Relaxed structures from a DFT study of the etch step *Zr + *OH + HBr(g) → *Zr-Br + H2O(g) (HBr turning OH into H2O) on hydroxylated monoclinic ZrO2(-111), with 4.5 bridging OH per nm²

They can include metastable forms and reference structures, such as a clean host or a free molecule. Learned potentials proposed many of the starting structures, and made any amorphous part.

A slab (BrH11O77Zr36), relaxed in r2SCAN+rVV10 with the first 45 atoms held:
125
Lattice="11.9703 0 0 -4.9808 11.1149 0 0 0 25" pbc="T T F"
H 0.136 2.003 6.001
H 6.455 5.707 6.001
H 0.808 9.414 6
H 7.439 2.711 6.131
H 1.79 6.416 6.131
H -3.862 10.115 6.135
O -0.314 2.757 6.399
O 6.005 6.461 6.4
O 0.357 10.167 6.4
O 7.946 3.331 6.665
O 2.297 7.037 6.664
O -3.355 10.739 6.665
O 10.665 0.424 7.316
O 5.014 4.129 7.315
O -0.636 7.834 7.316
O 4.149 0.677 7.63
O 8.146 0.699 7.563
Zr 9.684 2.355 7.648
O -1.501 4.382 7.631
O 2.496 4.404 7.561
Zr 4.033 6.059 7.648
O -3.155 8.109 7.562
O 4.819 8.087 7.63
Zr -1.617 9.764 7.647
Zr 3.741 2.632 8.046
Zr -1.91 6.337 8.046
Zr 4.411 10.042 8.046
Zr 6.226 0.108 8.101
Zr 0.575 3.813 8.1
Zr 6.894 7.518 8.101
O 1.751 2.014 8.175
O 8.07 5.719 8.178
O 2.42 9.424 8.178
Zr 0.501 0.4 8.405
Zr 6.821 4.106 8.405
Zr 1.17 7.811 8.405
O 5.89 2.14 8.743
O 0.24 5.845 8.743
O 6.559 9.55 8.743
O -0.659 2.231 9.026
O 5.661 5.936 9.027
O 0.01 9.641 9.027
O 8.57 3.07 9.241
O 2.919 6.775 9.241
O -2.731 10.48 9.241
O 3.79 3.014 9.98
O -1.859 6.704 9.998
O 4.475 10.43 9.989
O 6.682 0.187 10.309
O 1.028 3.904 10.307
O 7.358 7.598 10.332
O 0.242 0.309 10.541
O 6.567 4.027 10.543
O 0.911 7.724 10.548
Zr 5.557 2.031 10.842
Zr -0.095 5.735 10.848
Zr 6.229 9.441 10.86
O 4.251 0.463 11.037
O -1.408 4.166 11.033
O 4.92 7.882 11.022
Zr -0.27 2.328 11.129
Zr 6.039 6.043 11.18
Zr 0.391 9.743 11.171
Zr 8.614 3.548 11.278
Zr 2.969 7.271 11.261
Zr -2.677 10.955 11.258
O 9.758 1.73 11.441
O 4.085 5.449 11.403
O -1.568 9.124 11.404
Zr 8.427 0.16 11.576
Zr 2.776 3.877 11.576
Zr -2.876 7.557 11.608
O 1.79 1.869 11.864
O 8.096 5.557 11.921
O 2.458 9.298 11.884
O 7.3 1.988 12.076
O 1.651 5.705 12.112
O -3.999 9.399 12.124
O 4.547 2.956 12.407
O -1.106 6.583 12.465
O 5.217 10.315 12.461
O -0.173 2.875 13.141
O 6.088 6.522 13.21
O 0.422 10.146 13.19
O 3.333 7.381 13.393
O -2.308 11.067 13.393
O 8.936 3.618 13.473
O 8.119 0.07 13.687
O 2.445 3.746 13.678
O -3.214 7.439 13.715
Zr 1.57 1.764 14.015
Zr 2.176 9.192 14.037
Zr 7.827 5.468 14.07
O 0.246 0.214 14.229
Zr 7.69 2.026 14.35
Zr 2.144 5.803 14.323
O 0.937 7.581 14.316
Zr -3.557 9.494 14.332
Zr 4.577 3.254 14.363
O 6.592 3.848 14.393
Zr -1.06 6.956 14.409
Zr 5.25 10.734 14.406
O 5.707 1.416 14.493
Zr -1.225 3.555 14.666
O 0.212 5.19 14.845
O 4.179 5.238 14.757
Zr 4.968 7.281 14.793
O -1.479 8.906 14.804
O 6.486 8.957 14.849
Zr -0.682 10.948 14.777
O 9.802 1.654 14.915
O -2.325 5.389 15.137
O 3.995 9.204 15.1
O 3.308 1.778 15.15
O 0.425 2.563 15.728
O 1.078 10.053 15.745
O 6.691 6.315 15.75
O 3.048 6.868 16.029
O -2.681 10.555 16.012
H 0.94 3.152 16.288
H 1.58 10.693 16.279
H 1.856 0.183 16.436
H 7.168 6.732 16.472
H 2.605 7.613 16.452
Br 7.512 1.856 17.026

A slab (BrH11O77Zr36), relaxed in r2SCAN+rVV10 with the first 45 atoms held:
125
Lattice="11.9703 0 0 -4.9808 11.1149 0 0 0 25" pbc="T T F"
H 0.14 2 6
H 6.45 5.71 6
H 0.81 9.41 6
H 7.44 2.71 6.13
H 1.79 6.42 6.13
H -3.86 10.11 6.13
O -0.31 2.76 6.4
O 6.01 6.46 6.4
O 0.36 10.17 6.4
O 7.95 3.33 6.66
O 2.3 7.04 6.66
O -3.36 10.74 6.67
O 10.67 0.42 7.32
O 5.01 4.13 7.32
O -0.64 7.83 7.32
O 4.15 0.68 7.63
O 8.15 0.7 7.56
Zr 9.68 2.35 7.65
O -1.5 4.38 7.63
O 2.5 4.4 7.56
Zr 4.03 6.06 7.65
O -3.15 8.11 7.56
O 4.82 8.09 7.63
Zr -1.62 9.76 7.65
Zr 3.74 2.63 8.05
Zr -1.91 6.34 8.05
Zr 4.41 10.04 8.05
Zr 6.23 0.11 8.1
Zr 0.57 3.81 8.1
Zr 6.89 7.52 8.1
O 1.75 2.01 8.18
O 8.07 5.72 8.18
O 2.42 9.42 8.18
Zr 0.5 0.4 8.41
Zr 6.82 4.11 8.4
Zr 1.17 7.81 8.41
O 5.89 2.14 8.74
O 0.24 5.85 8.74
O 6.56 9.55 8.74
O -0.66 2.23 9.03
O 5.66 5.94 9.03
O 0.01 9.64 9.03
O 8.57 3.07 9.24
O 2.92 6.78 9.24
O -2.73 10.48 9.24
O 3.798 3.023 9.983
O -1.854 6.716 9.995
O 4.475 10.432 9.988
O 6.684 0.193 10.308
O 1.029 3.904 10.312
O 7.359 7.603 10.325
O 0.239 0.312 10.546
O 6.567 4.025 10.545
O 0.914 7.727 10.548
Zr 5.557 2.031 10.836
Zr -0.089 5.742 10.846
Zr 6.233 9.439 10.855
O 4.246 0.461 11.006
O -1.408 4.171 11.023
O 4.917 7.878 11.005
Zr -0.279 2.337 11.147
Zr 6.045 6.045 11.186
Zr 0.386 9.75 11.171
Zr 8.617 3.564 11.274
Zr 2.974 7.268 11.264
Zr -2.68 10.961 11.26
O 9.749 1.736 11.441
O 4.099 5.436 11.432
O -1.56 9.135 11.419
Zr 8.427 0.159 11.57
Zr 2.772 3.87 11.577
Zr -2.877 7.565 11.601
O 1.775 1.874 11.873
O 8.106 5.574 11.909
O 2.451 9.294 11.883
O 7.302 1.988 12.088
O 1.658 5.706 12.109
O -3.999 9.405 12.117
O 4.508 2.863 12.417
O -1.095 6.598 12.446
O 5.207 10.308 12.447
O -0.196 2.874 13.174
O 6.116 6.593 13.197
O 0.444 10.238 13.196
O 3.359 7.386 13.395
O -2.309 11.07 13.393
O 8.98 3.642 13.457
O 8.103 0.076 13.678
O 2.454 3.757 13.682
O -3.199 7.458 13.702
Zr 1.559 1.772 14.018
Zr 2.196 9.202 14.029
O 6.556 3.88 14.091
Zr 7.847 5.486 14.07
O 0.253 0.209 14.24
Zr 7.714 2.072 14.286
Zr 2.149 5.804 14.327
O 0.956 7.596 14.269
Zr -3.554 9.494 14.338
Zr 4.589 3.271 14.351
Zr -1.037 6.978 14.386
Zr 5.254 10.725 14.387
Zr -1.252 3.567 14.724
O 5.805 1.487 14.782
O 4.195 5.228 14.79
Zr 4.989 7.288 14.782
O -1.462 8.933 14.796
O 6.483 8.942 14.819
Zr -0.686 10.952 14.786
O 9.783 1.6 14.886
O 0.238 5.201 14.861
O 3.321 1.766 15.12
O -2.267 5.439 15.069
O 3.988 9.22 15.116
O 0.423 2.56 15.746
O 6.703 6.3 15.737
O 1.066 9.999 15.759
O 3.041 6.871 16.027
O -2.67 10.56 16.018
H 0.933 3.149 16.312
H 1.571 10.593 16.325
H 1.857 0.186 16.435
H 2.593 7.617 16.441
H 6.653 5.656 16.455
Br 8.085 3.236 16.785

A slab (BrH13O78Zr36), relaxed in r2SCAN+rVV10 with the first 45 atoms held:
128
Lattice="11.9703 0 0 -4.9808 11.1149 0 0 0 25" pbc="T T F"
H 0.136 2.003 6.001
H 6.455 5.707 6.001
H 0.808 9.414 6
H 7.439 2.711 6.131
H 1.79 6.416 6.131
H -3.862 10.115 6.135
O -0.314 2.757 6.399
O 6.005 6.461 6.4
O 0.357 10.167 6.4
O 7.946 3.331 6.665
O 2.297 7.037 6.664
O -3.355 10.739 6.665
O 10.665 0.424 7.316
O 5.014 4.129 7.315
O -0.636 7.834 7.316
O 4.149 0.677 7.63
O 8.146 0.699 7.563
Zr 9.684 2.355 7.648
O -1.501 4.382 7.631
O 2.496 4.404 7.561
Zr 4.033 6.059 7.648
O -3.155 8.109 7.562
O 4.819 8.087 7.63
Zr -1.617 9.764 7.647
Zr 3.741 2.632 8.046
Zr -1.91 6.337 8.046
Zr 4.411 10.042 8.046
Zr 6.226 0.108 8.101
Zr 0.575 3.813 8.1
Zr 6.894 7.518 8.101
O 1.751 2.014 8.175
O 8.07 5.719 8.178
O 2.42 9.424 8.178
Zr 0.501 0.4 8.405
Zr 6.821 4.106 8.405
Zr 1.17 7.811 8.405
O 5.89 2.14 8.743
O 0.24 5.845 8.743
O 6.559 9.55 8.743
O -0.659 2.231 9.026
O 5.661 5.936 9.027
O 0.01 9.641 9.027
O 8.57 3.07 9.241
O 2.919 6.775 9.241
O -2.731 10.48 9.241
O 3.8 3.009 9.988
O -1.853 6.712 9.986
O 4.463 10.427 9.998
O 6.697 0.197 10.331
O 1.035 3.897 10.317
O 7.346 7.613 10.318
O 0.241 0.32 10.545
O 6.558 4.014 10.544
O 0.914 7.724 10.548
Zr 5.568 2.023 10.846
Zr -0.086 5.735 10.844
Zr 6.211 9.458 10.873
O 4.253 0.46 11.007
O -1.402 4.168 11.02
O 4.909 7.876 11.021
Zr -0.288 2.34 11.175
Zr 8.612 3.561 11.246
Zr 6.036 6.051 11.161
Zr 0.398 9.754 11.174
Zr -2.673 10.949 11.241
Zr 2.966 7.26 11.267
O 9.742 1.74 11.419
O 4.088 5.428 11.409
O -1.551 9.129 11.407
Zr 8.453 0.149 11.628
Zr 2.781 3.869 11.578
Zr -2.881 7.57 11.574
O 1.796 1.863 11.859
O 8.082 5.591 11.864
O 2.449 9.281 11.899
O 7.311 1.995 12.127
O 1.647 5.69 12.115
O -3.989 9.411 12.098
O 4.536 2.872 12.442
O -1.115 6.575 12.441
O 5.214 10.307 12.484
O -0.179 2.834 13.218
O 6.073 6.518 13.191
O 0.441 10.236 13.203
O 8.971 3.718 13.371
O 3.325 7.344 13.397
O -2.29 11.072 13.377
O 8.076 0.035 13.738
O 2.439 3.731 13.688
O -3.216 7.459 13.667
Zr 1.576 1.733 13.943
Zr 7.808 5.511 14.013
Zr 2.191 9.175 14.035
O 0.28 0.198 14.232
Zr 7.74 2.085 14.317
O 6.576 3.879 14.255
Zr 2.106 5.769 14.336
O 0.929 7.555 14.279
Zr -3.561 9.487 14.313
Zr 4.59 3.252 14.382
Zr -1.06 6.969 14.374
Zr 5.264 10.69 14.508
O 9.831 1.591 14.647
Zr -1.431 3.598 14.706
O 4.173 5.205 14.787
Zr 4.954 7.25 14.786
O -1.461 8.918 14.75
O 6.504 8.866 14.769
Zr -0.683 10.935 14.797
O 5.824 1.487 14.873
O 0.173 5.134 14.873
O 3.3 1.748 15.124
O -2.361 5.498 15.115
O 3.977 9.139 15.111
O 6.688 6.272 15.761
O 1.044 9.953 15.77
O 0.269 2.458 15.957
O 8.672 3.142 16.003
O 2.991 6.817 16.035
O -2.656 10.49 16.012
H 7.187 6.871 16.327
H 1.561 10.534 16.338
H -0.146 1.638 16.439
H 8.224 3.874 16.44
H 2.544 7.564 16.45
H 1.801 0.013 16.512
H 0.741 2.978 16.619
Br 10.945 0.018 17.255
